Relaxed structures from a DFT study of Mn on Ga's site at the As core of the 30° Shockley partial in GaAs (F-43m)

They can include metastable forms and reference structures, such as a clean host or a free molecule. Learned potentials proposed many of the starting structures, and made any amorphous part.

The defect in the dipole's cell (As288Ga287Mn, charge +2, net moment 4 μB), relaxed in r2SCAN:
576
Lattice="21.4436 -19.6645 0.9696 20.3312 19.6645 -0.8532 0 0 16.0337" pbc="T T T"
As 12.495 9.415 -0.368
Ga 28.723 10.228 -0.285
As 17.194 6.134 -0.191
As 24.15 6.123 -0.154
Ga 19.513 6.941 -0.157
Ga 26.456 6.937 -0.205
As 19.487 9.396 -0.17
As 26.426 9.39 -0.21
Ga 14.829 10.216 -0.24
Ga 21.802 10.207 -0.163
As 14.855 12.678 -0.21
Ga 24.114 13.479 -0.154
Ga 24.217 3.669 -0.098
As 21.805 12.663 -0.127
Ga 17.186 13.487 -0.139
As 24.14 15.934 -0.077
Ga 15.214 0.405 0.039
Ga 22.027 0.398 0.048
As 17.253 15.945 -0.049
Ga 19.582 16.778 -0.025
As 17.562 -3.682 0.22
Ga 26.864 -2.861 0.239
As 12.971 -0.414 0.16
Ga 12.983 -2.877 0.315
As 31.642 -3.587 0.395
Ga 10.73 -6.286 0.481
Ga 31.623 -6.071 0.493
As 10.757 -3.874 0.494
As 8.394 -7.001 0.599
Ga 6.103 -2.893 0.719
As 6.134 -0.422 0.848
Ga 33.997 -2.812 0.858
Ga 3.9 0.446 0.963
As 41.224 -0.423 1.1
Ga 38.934 0.412 1.166
As 4.218 2.887 1.199
As 34.164 -0.37 1.289
Ga 6.583 3.685 1.262
As 6.637 6.144 1.364
Ga 34.489 3.748 1.506
As 34.528 6.19 1.544
Ga 8.982 6.93 1.547
As 11.384 2.858 1.581
Ga 11.328 10.252 1.612
As 32.191 2.991 1.679
As 13.686 6.133 1.708
Ga 29.908 6.997 1.675
As 29.892 9.437 1.698
As 9.614 -0.583 1.807
Ga 13.715 3.667 1.769
As 27.621 6.134 1.791
Ga 16.014 6.942 1.798
Ga 22.988 6.934 1.85
As 15.998 9.402 1.778
As 22.959 9.389 1.838
Ga 18.323 10.21 1.831
Ga 25.268 10.202 1.802
As 25.262 12.654 1.833
As 18.427 2.855 1.905
As 25.382 2.854 1.911
Ga 20.739 3.668 1.918
Ga 27.68 3.677 1.851
As 20.676 6.122 1.857
As 18.338 12.67 1.869
Ga 20.657 13.486 1.887
As 23.22 -0.42 2.049
As 30.044 -0.412 1.955
Ga 25.521 0.4 2.01
As 20.71 15.944 1.974
Ga 23.026 16.776 1.953
As 16.271 -0.413 2.116
Ga 18.568 0.404 2.072
As 18.729 -16.788 2.211
Ga 21.041 -15.956 2.173
As 21.045 -3.684 2.195
Ga 16.407 -2.864 2.225
Ga 23.358 -2.873 2.195
Mn 11.814 0.483 2.159
As 21.109 -13.501 2.255
Ga 16.499 -12.667 2.317
Ga 23.43 -12.684 2.261
As 16.505 -10.218 2.343
As 23.453 -10.226 2.292
Ga 18.814 -9.404 2.296
Ga 25.778 -9.415 2.333
As 18.791 -6.951 2.281
As 25.77 -6.957 2.308
Ga 21.104 -6.138 2.262
As 14.113 -3.694 2.328
As 28.053 -3.68 2.286
Ga 30.374 -2.826 2.323
Ga 14.157 -6.148 2.362
Ga 28.095 -6.138 2.378
Ga 9.554 -2.975 2.423
Ga 32.169 0.651 2.385
As 30.449 -10.256 2.479
Ga 11.876 -9.436 2.472
As 11.863 -6.992 2.503
As 32.793 -6.934 2.533
Ga 7.234 -6.196 2.616
As 7.253 -3.752 2.673
Ga 7.497 0.386 2.739
Ga 35.133 -6.153 2.752
As 35.19 -3.693 2.843
Ga 37.543 -2.892 2.932
As 2.833 -0.423 2.974
Ga 0.55 0.422 3.038
As 37.789 -0.438 3.151
Ga 35.505 0.365 3.256
As 7.787 2.811 3.25
As 35.616 2.855 3.465
Ga 10.168 3.561 3.567
As 10.164 6.063 3.579
Ga 33.379 6.991 3.566
As 12.492 9.402 3.642
Ga 31.085 3.845 3.692
As 31.051 6.26 3.684
Ga 12.49 6.923 3.69
Ga 28.735 10.225 3.72
As 14.904 2.835 3.825
As 28.842 2.858 3.844
As 17.182 6.118 3.818
Ga 26.462 6.947 3.8
As 19.485 9.39 3.838
As 26.43 9.399 3.797
Ga 14.823 10.215 3.77
Ga 21.802 10.206 3.845
As 14.844 12.681 3.801
As 21.914 2.852 3.932
Ga 17.231 3.658 3.884
Ga 24.217 3.669 3.908
As 24.156 6.124 3.852
Ga 19.503 6.932 3.853
As 21.814 12.666 3.88
Ga 17.175 13.485 3.875
Ga 24.128 13.486 3.853
As 24.18 15.946 3.929
Ga 22.061 0.4 4.043
Ga 28.915 0.376 3.98
As 17.233 15.944 3.972
Ga 19.56 16.774 3.989
As 19.766 -0.418 4.065
As 26.629 -0.424 4.058
Ga 15.033 0.38 4.102
As 22.183 -16.782 4.173
Ga 17.576 -15.962 4.23
Ga 24.513 -15.951 4.179
As 17.578 -3.689 4.225
As 24.533 -3.692 4.222
Ga 19.88 -2.87 4.19
As 12.734 -0.494 4.245
As 17.641 -13.504 4.306
As 24.586 -13.496 4.269
Ga 19.952 -12.682 4.267
Ga 26.92 -12.685 4.328
As 19.968 -10.225 4.298
Ga 22.285 -9.411 4.293
As 22.268 -6.955 4.275
Ga 17.633 -6.141 4.288
Ga 24.589 -6.146 4.297
Ga 26.851 -2.87 4.255
As 13.05 -10.238 4.445
As 26.952 -10.223 4.35
Ga 15.351 -9.41 4.358
As 15.329 -6.962 4.35
As 29.299 -6.934 4.407
As 31.66 -3.586 4.4
Ga 12.963 -2.908 4.357
Ga 29.286 -9.408 4.457
Ga 10.671 -6.136 4.495
Ga 31.629 -6.071 4.5
As 10.642 -3.66 4.508
As 8.384 -6.991 4.606
Ga 6.169 -2.902 4.722
As 6.411 -0.44 4.816
Ga 34.038 -2.849 4.852
Ga 4.091 0.417 4.939
Ga 32.253 0.646 4.868
As 41.152 -0.425 5.13
Ga 38.864 0.415 5.209
As 4.248 2.874 5.198
Ga 6.6 3.674 5.249
As 34.378 -0.435 5.284
As 6.647 6.136 5.36
Ga 34.509 3.753 5.485
Ga 8.988 6.921 5.547
As 32.227 2.972 5.643
As 34.535 6.193 5.552
Ga 11.328 10.251 5.62
As 11.383 2.758 5.69
As 13.672 6.105 5.724
Ga 29.902 7.005 5.713
As 29.889 9.441 5.717
Ga 13.713 3.637 5.797
Ga 27.671 3.681 5.83
As 27.616 6.137 5.8
Ga 16.002 6.929 5.806
As 15.994 9.391 5.784
As 22.957 9.386 5.846
Ga 18.319 10.203 5.838
Ga 25.266 10.196 5.811
As 25.256 12.647 5.847
As 30.242 -0.356 5.949
As 18.43 2.853 5.908
As 25.374 2.853 5.919
Ga 20.741 3.667 5.923
As 20.677 6.121 5.863
Ga 22.989 6.932 5.854
As 18.34 12.663 5.873
Ga 20.659 13.484 5.89
Ga 23.033 16.781 5.947
Ga 18.598 0.404 6.047
Ga 25.484 0.399 6.048
As 20.717 15.943 5.972
As 16.311 -0.425 6.069
As 23.193 -0.424 6.076
As 18.714 -16.786 6.224
Ga 21.03 -15.954 6.185
As 21.042 -3.687 6.21
Ga 16.418 -2.876 6.224
Ga 23.353 -2.875 6.207
As 21.103 -13.499 6.265
Ga 16.505 -12.664 6.323
Ga 23.424 -12.676 6.271
As 23.453 -10.22 6.3
Ga 18.814 -9.404 6.308
Ga 25.78 -9.408 6.343
As 18.79 -6.952 6.296
As 25.777 -6.948 6.316
Ga 21.102 -6.14 6.275
As 14.136 -3.737 6.325
As 28.077 -3.661 6.289
Ga 30.402 -2.79 6.321
Ga 11.656 0.354 6.292
As 16.505 -10.216 6.356
Ga 11.876 -9.443 6.448
As 11.865 -7.003 6.445
Ga 14.169 -6.179 6.368
Ga 28.106 -6.124 6.385
As 30.452 -10.263 6.482
As 32.789 -6.936 6.543
Ga 7.228 -6.211 6.634
Ga 9.529 -3.008 6.63
As 7.227 -3.772 6.717
Ga 35.128 -6.153 6.772
As 35.174 -3.691 6.878
As 2.87 -0.416 6.914
Ga 7.358 0.432 6.942
Ga 37.523 -2.881 6.953
Ga 0.581 0.422 6.995
As 37.705 -0.419 7.207
As 9.526 -0.615 7.262
Ga 35.408 0.441 7.344
As 7.758 2.853 7.279
As 35.597 2.9 7.485
Ga 10.153 3.594 7.606
As 10.155 6.076 7.591
Ga 33.372 6.995 7.573
As 12.493 9.404 7.65
Ga 31.086 3.728 7.679
As 31.07 6.18 7.683
Ga 12.487 6.929 7.698
Ga 28.722 10.225 7.732
As 14.943 2.848 7.84
As 28.814 2.882 7.842
As 17.191 6.13 7.826
Ga 26.455 6.936 7.811
As 19.485 9.394 7.847
As 26.425 9.388 7.807
Ga 14.826 10.211 7.777
As 14.854 12.674 7.807
Ga 29.001 0.437 7.914
As 21.91 2.85 7.942
Ga 17.255 3.677 7.892
Ga 24.216 3.668 7.918
As 24.149 6.121 7.862
Ga 19.51 6.938 7.86
Ga 21.801 10.205 7.854
As 21.804 12.662 7.89
Ga 17.184 13.485 7.878
Ga 24.114 13.478 7.863
As 24.139 15.933 7.94
As 26.701 -0.412 8.033
As 17.251 15.943 7.968
Ga 19.581 16.776 7.992
As 19.729 -0.417 8.086
Ga 15.219 0.41 8.074
Ga 22.03 0.398 8.064
As 22.192 -16.782 8.172
Ga 17.575 -15.957 8.246
Ga 24.522 -15.954 8.176
As 17.568 -3.687 8.241
As 24.543 -3.685 8.228
Ga 19.872 -2.869 8.202
As 12.977 -0.462 8.195
As 17.639 -13.5 8.317
As 24.589 -13.499 8.268
Ga 19.951 -12.681 8.278
Ga 26.925 -12.696 8.329
As 19.971 -10.225 8.307
Ga 22.288 -9.409 8.302
As 22.274 -6.953 8.283
Ga 17.624 -6.141 8.3
Ga 24.595 -6.141 8.304
Ga 12.993 -2.921 8.328
Ga 26.863 -2.861 8.255
As 26.953 -10.231 8.355
Ga 15.341 -9.417 8.373
As 15.319 -6.969 8.372
As 29.296 -6.939 8.415
As 31.642 -3.589 8.411
As 13.029 -10.221 8.455
Ga 29.286 -9.415 8.461
Ga 10.731 -6.303 8.495
Ga 31.623 -6.073 8.51
As 10.758 -3.895 8.504
As 8.392 -7.006 8.615
Ga 6.103 -2.898 8.735
Ga 33.996 -2.813 8.875
As 6.144 -0.425 8.873
Ga 3.905 0.444 8.982
As 41.223 -0.423 9.118
Ga 38.934 0.412 9.183
As 4.22 2.886 9.216
As 34.163 -0.37 9.305
Ga 6.584 3.687 9.275
As 6.637 6.145 9.38
Ga 34.488 3.748 9.524
As 34.527 6.189 9.562
Ga 8.983 6.927 9.56
Ga 11.327 10.252 9.628
As 11.425 2.808 9.684
As 32.19 2.991 9.696
As 13.686 6.129 9.729
Ga 29.908 6.997 9.692
As 29.891 9.436 9.714
As 9.582 -0.622 9.789
Ga 13.741 3.671 9.803
As 27.621 6.134 9.808
Ga 16.013 6.943 9.815
As 15.998 9.401 9.795
Ga 18.322 10.211 9.848
Ga 25.269 10.202 9.819
As 25.263 12.654 9.85
As 18.431 2.857 9.922
As 25.382 2.854 9.927
Ga 20.743 3.669 9.934
Ga 27.68 3.678 9.868
As 20.677 6.123 9.873
Ga 22.989 6.935 9.866
As 22.959 9.389 9.855
As 18.338 12.67 9.886
Ga 20.657 13.486 9.903
As 30.044 -0.412 9.971
Ga 25.524 0.4 10.027
As 20.711 15.944 9.991
Ga 23.027 16.776 9.97
As 16.283 -0.414 10.135
As 23.224 -0.421 10.066
Ga 11.765 0.399 10.111
Ga 18.58 0.408 10.089
As 18.728 -16.789 10.228
Ga 21.04 -15.956 10.189
As 21.048 -3.686 10.214
Ga 16.412 -2.867 10.243
Ga 23.361 -2.873 10.213
As 21.108 -13.501 10.272
Ga 16.499 -12.669 10.336
Ga 23.428 -12.683 10.277
As 23.452 -10.227 10.308
Ga 18.815 -9.406 10.315
Ga 25.777 -9.414 10.347
As 18.793 -6.953 10.3
As 25.769 -6.957 10.323
Ga 21.106 -6.14 10.28
As 14.12 -3.705 10.346
As 28.053 -3.68 10.3
Ga 30.374 -2.825 10.338
As 16.505 -10.221 10.365
Ga 14.158 -6.157 10.383
Ga 28.095 -6.137 10.392
Ga 9.559 -3.007 10.435
Ga 32.169 0.65 10.401
As 30.449 -10.259 10.493
Ga 11.877 -9.438 10.491
As 11.862 -6.996 10.522
As 32.793 -6.936 10.548
Ga 7.234 -6.199 10.633
As 7.252 -3.754 10.688
Ga 35.133 -6.153 10.768
Ga 7.494 0.417 10.762
As 35.19 -3.693 10.859
Ga 37.543 -2.892 10.948
As 2.834 -0.423 10.991
Ga 0.551 0.422 11.054
As 37.789 -0.438 11.168
Ga 35.504 0.365 11.273
As 7.794 2.832 11.269
As 35.615 2.854 11.482
Ga 10.172 3.59 11.61
As 10.161 6.077 11.597
Ga 33.379 6.992 11.584
Ga 31.085 3.846 11.709
As 31.05 6.261 11.701
Ga 12.49 6.931 11.707
As 12.493 9.407 11.659
Ga 28.736 10.228 11.737
As 17.187 6.126 11.836
Ga 26.464 6.948 11.817
As 26.432 9.4 11.813
Ga 14.824 10.219 11.786
As 14.846 12.683 11.818
As 14.925 2.856 11.853
As 21.917 2.854 11.948
As 28.841 2.858 11.861
Ga 17.25 3.671 11.907
Ga 24.22 3.67 11.925
As 24.158 6.125 11.869
Ga 19.508 6.938 11.87
As 19.488 9.395 11.855
Ga 21.805 10.21 11.862
As 21.816 12.669 11.897
Ga 17.176 13.487 11.891
Ga 24.13 13.488 11.87
As 24.184 15.949 11.945
Ga 28.916 0.377 11.997
As 17.234 15.945 11.988
Ga 19.561 16.774 12.005
As 19.774 -0.417 12.081
As 26.629 -0.424 12.075
Ga 15.056 0.411 12.106
Ga 22.068 0.402 12.06
As 22.183 -16.781 12.189
Ga 17.576 -15.963 12.247
Ga 24.512 -15.95 12.195
As 17.58 -3.689 12.244
As 24.534 -3.692 12.24
Ga 19.883 -2.869 12.209
As 12.731 -0.425 12.228
As 17.642 -13.505 12.324
As 24.585 -13.495 12.284
Ga 19.952 -12.682 12.284
Ga 26.917 -12.682 12.342
As 19.969 -10.226 12.316
Ga 22.287 -9.411 12.31
As 22.27 -6.955 12.293
Ga 17.634 -6.141 12.306
Ga 24.591 -6.147 12.314
Ga 12.941 -2.874 12.335
Ga 26.853 -2.87 12.272
As 26.951 -10.22 12.364
Ga 15.35 -9.408 12.379
As 15.328 -6.959 12.374
As 29.298 -6.929 12.421
As 31.66 -3.584 12.416
As 13.049 -10.237 12.465
Ga 29.284 -9.401 12.466
Ga 10.672 -6.133 12.513
Ga 31.63 -6.068 12.514
As 10.637 -3.655 12.531
As 8.385 -6.989 12.623
Ga 6.174 -2.898 12.739
As 6.419 -0.434 12.835
Ga 34.038 -2.848 12.869
Ga 32.253 0.646 12.885
Ga 4.094 0.419 12.954
As 41.152 -0.424 13.146
Ga 38.864 0.415 13.225
As 4.246 2.877 13.213
As 34.378 -0.435 13.301
Ga 6.594 3.683 13.269
As 6.645 6.146 13.374
Ga 34.509 3.753 13.502
Ga 8.98 6.953 13.55
As 34.536 6.193 13.569
Ga 11.328 10.259 13.634
As 11.379 2.792 13.712
As 32.227 2.972 13.66
As 13.675 6.116 13.741
Ga 29.903 7.007 13.73
As 29.89 9.444 13.734
Ga 13.717 3.651 13.823
Ga 27.672 3.683 13.847
As 27.617 6.139 13.817
Ga 16.006 6.936 13.824
As 15.996 9.396 13.8
Ga 25.268 10.199 13.828
As 18.439 2.859 13.928
As 25.375 2.854 13.937
Ga 20.749 3.671 13.941
As 20.68 6.125 13.88
Ga 22.992 6.935 13.871
As 22.959 9.389 13.863
Ga 18.322 10.207 13.855
As 25.258 12.65 13.864
As 18.342 12.666 13.89
Ga 20.661 13.486 13.907
As 30.242 -0.355 13.967
As 20.719 15.944 13.988
Ga 23.034 16.782 13.964
As 16.317 -0.419 14.07
As 23.195 -0.423 14.094
Ga 18.604 0.41 14.057
Ga 25.486 0.4 14.066
As 18.715 -16.787 14.241
Ga 21.031 -15.954 14.201
As 21.043 -3.686 14.227
Ga 16.411 -2.869 14.236
Ga 23.355 -2.874 14.224
As 21.104 -13.499 14.282
Ga 16.505 -12.664 14.341
Ga 23.425 -12.676 14.288
As 23.454 -10.219 14.317
Ga 18.816 -9.403 14.325
As 18.791 -6.951 14.313
As 25.779 -6.947 14.333
Ga 21.104 -6.14 14.292
As 14.115 -3.694 14.326
As 28.077 -3.66 14.307
Ga 30.403 -2.789 14.337
Ga 11.634 0.393 14.31
As 16.506 -10.215 14.375
Ga 25.781 -9.407 14.359
Ga 14.159 -6.15 14.379
Ga 28.107 -6.124 14.401
As 30.448 -10.242 14.494
Ga 11.876 -9.437 14.467
As 11.864 -6.994 14.466
As 32.79 -6.93 14.559
Ga 7.229 -6.207 14.651
As 7.229 -3.768 14.735
Ga 9.525 -2.985 14.656
Ga 35.129 -6.15 14.788
As 35.175 -3.689 14.895
As 2.869 -0.415 14.928
Ga 37.524 -2.88 14.97
Ga 0.58 0.423 15.01
Ga 7.363 0.44 14.963
As 37.706 -0.419 15.224
As 9.523 -0.6 15.299
As 7.754 2.867 15.292
Ga 35.408 0.44 15.361
As 35.598 2.9 15.502
Ga 10.132 3.662 15.602
As 10.145 6.127 15.589
Ga 33.372 6.996 15.59
Ga 31.087 3.728 15.696
As 31.07 6.181 15.7
Ga 12.488 6.942 15.712
Ga 29.002 0.437 15.932
As 14.949 2.851 15.854
As 28.814 2.883 15.859
Ga 17.257 3.682 15.91
As 21.912 2.851 15.961
As 19.725 -0.414 16.102
As 26.701 -0.411 16.052
As 22.191 -16.782 16.188
Ga 24.521 -15.953 16.193
As 24.544 -3.684 16.245
Ga 19.867 -2.867 16.217
Ga 17.576 -15.957 16.263
As 17.64 -13.501 16.334
As 24.59 -13.498 16.285
Ga 19.952 -12.681 16.295
Ga 26.926 -12.694 16.346
As 19.972 -10.224 16.324
Ga 22.289 -9.408 16.32
As 22.275 -6.952 16.301
Ga 17.622 -6.136 16.315
Ga 24.596 -6.141 16.321
As 26.953 -10.229 16.373
Ga 15.339 -9.407 16.386
As 15.314 -6.954 16.381
As 29.295 -6.935 16.434
As 13.03 -10.218 16.471
Ga 29.285 -9.41 16.48
